Relaxed structures: Tl2ZnSiTe4

In Tl2ZnSiTe4, a fraction x of the Tl atoms was replaced by In. Every composition used one cell of 8 atoms with 2 of these sites, and the atoms and the lattice relaxed.

Tl2ZnSiTe4 (I-42m), relaxed in BEEF-vdW (VASP):
{"group": "I-42m", "cell": {"a": 8.717, "c": 6.951}, "sites": [["Si", "2b", 0, 0, 0.5], ["Te", "8i", 0.1624, 0.1624, 0.7312], ["Tl", "4c", 0, 0.5, 0], ["Zn", "2a", 0, 0, 0]]}

Tl2ZnSiTe4 (I-42m), relaxed in r2SCANh+SOC (our DFT code):
{"group": "I-42m", "cell": {"a": 8.548, "c": 6.821}, "sites": [["Si", "2b", 0, 0, 0.5], ["Te", "8i", 0.1633, 0.1633, 0.7331], ["Tl", "4c", 0, 0.5, 0], ["Zn", "2a", 0, 0, 0]]}

Tl2ZnSiTe4 (I-42m), relaxed in vdW-DF-cx (SIESTA):
{"group": "I-42m", "cell": {"a": 8.338, "c": 6.789}, "sites": [["Si", "2b", 0, 0, 0.5], ["Te", "8i", 0.1714, 0.1714, 0.7358], ["Tl", "4c", 0, 0.5, 0], ["Zn", "2a", 0, 0, 0]]}

TlInZnSiTe4 (I222), relaxed in PBEsol (our DFT code):
{"group": "I222", "cell": {"a": 6.651, "b": 8.275, "c": 8.308}, "sites": [["In", "2c", 0, 0, 0.5], ["Si", "2b", 0, 0.5, 0.5], ["Te", "8k", 0.2365, 0.3288, 0.6707], ["Tl", "2d", 0, 0.5, 0], ["Zn", "2a", 0, 0, 0]]}

TlInZnSiTe4 (I222), relaxed in BEEF-vdW (VASP):
{"group": "I222", "cell": {"a": 6.907, "b": 8.663, "c": 8.728}, "sites": [["In", "2c", 0, 0, 0.5], ["Si", "2b", 0, 0.5, 0.5], ["Te", "8k", 0.2313, 0.3363, 0.663], ["Tl", "2d", 0, 0.5, 0], ["Zn", "2a", 0, 0, 0]]}

TlInZnSiTe4 (I222), relaxed in r2SCANh+SOC (our DFT code):
{"group": "I222", "cell": {"a": 6.778, "b": 8.505, "c": 8.557}, "sites": [["In", "2c", 0, 0, 0.5], ["Si", "2b", 0, 0.5, 0.5], ["Te", "8k", 0.2333, 0.3355, 0.6638], ["Tl", "2d", 0, 0.5, 0], ["Zn", "2a", 0, 0, 0]]}

TlInZnSiTe4 (I222), relaxed in vdW-DF-cx (SIESTA):
{"group": "I222", "cell": {"a": 6.748, "b": 8.291, "c": 8.336}, "sites": [["In", "2c", 0, 0, 0.5], ["Si", "2b", 0, 0.5, 0.5], ["Te", "8k", 0.2363, 0.3275, 0.6726], ["Tl", "2d", 0, 0.5, 0], ["Zn", "2a", 0, 0, 0]]}

In2ZnSiTe4 (I-42m), relaxed in PBEsol (our DFT code):
{"group": "I-42m", "cell": {"a": 8.249, "c": 6.605}, "sites": [["In", "4c", 0, 0.5, 0], ["Si", "2b", 0, 0, 0.5], ["Te", "8i", 0.1726, 0.1726, 0.7371], ["Zn", "2a", 0, 0, 0]]}

In2ZnSiTe4 (I-42m), relaxed in BEEF-vdW (VASP):
{"group": "I-42m", "cell": {"a": 8.677, "c": 6.854}, "sites": [["In", "4c", 0, 0.5, 0], ["Si", "2b", 0, 0, 0.5], ["Te", "8i", 0.1643, 0.1643, 0.7316], ["Zn", "2a", 0, 0, 0]]}

In2ZnSiTe4 (I-42m), relaxed in HSE06 (our DFT code):
{"group": "I-42m", "cell": {"a": 8.499, "c": 6.738}, "sites": [["In", "4c", 0, 0.5, 0], ["Si", "2b", 0, 0, 0.5], ["Te", "8i", 0.1656, 0.1656, 0.732], ["Zn", "2a", 0, 0, 0]]}

In2ZnSiTe4 (I-42m), relaxed in vdW-DF-cx (SIESTA):
{"group": "I-42m", "cell": {"a": 8.285, "c": 6.71}, "sites": [["In", "4c", 0, 0.5, 0], ["Si", "2b", 0, 0, 0.5], ["Te", "8i", 0.1737, 0.1737, 0.7369], ["Zn", "2a", 0, 0, 0]]}
